Crystal record: PtPdSi (Pnma)

The starting structure is a guess, made by putting other elements into another crystal's structure, and relaxing or resizing it with learned potentials.

The geometry is from r2SCAN (VASP, 450 eV cutoff) under symmetry constraints. Values from the machine-learned potential PET-OMAD-S follow a separate relaxation.

Computing times, on virtual CPUs of a shared Intel Xeon server
Method | k-points | One run
r2SCAN (VASP) | 5×9×5 | not given
r2SCAN (GPAW) | 5×9×5 | 3.7 min on 8 CPUs
LAK (VASP) | 5×9×5 | not given
PET-OMAD-S | n/a | under 1 s on 1 CPU
PBEsol+DMFT (w2dynamics) | 10×6×6 | not given
One run is the wall time to compute the 12-atom cell from scratch, at fixed geometry with those k-points, plus any analysis of its bands, orbitals and charges, which differs between methods. DMFT's k-points and times are for primitive cells, which can have fewer atoms, and one run covers its bands and all the iterations of its loop.

The density of states is a broadened average over interpolated bands, and can be 20% or more from the value at the Fermi level itself.

Property | r2SCAN | PET-OMAD-S
Formation energy (eV/atom) | −0.747 | −0.782
Volume per atom (Å³) | 14.54 | 14.23
Bulk modulus (GPa) | n/a | 205
Density of states within 0.4 eV of E_F (states/eV per atom) | 0.17 | n/a

It has no band gap in r2SCAN. Dynamical mean-field theory (PBEsol+DMFT in w2dynamics; U = 5.1 eV and J = 0.7 eV on Pd d) describes the paramagnet at 600 K. Such results depend on U and J. The paramagnet is a Fermi liquid. It has a mass enhancement of 1.0 and no large unscreened d moment.

At 0 K, PET-OMAD-S finds no imaginary vibration in a supercell of 48 atoms.

data_PtPdSi
_symmetry_space_group_name_H-M 'Pnma'
_symmetry_Int_Tables_number 62
_cell_length_a 6.432
_cell_length_b 3.759
_cell_length_c 7.22
_cell_angle_alpha 90
_cell_angle_beta 90
_cell_angle_gamma 90
loop_
_atom_site_label
_atom_site_fract_x
_atom_site_fract_y
_atom_site_fract_z
Si1 0.2578 0.25 0.1189
Pd1 0.0289 0.25 0.8454
Pt1 0.1404 0.25 0.4257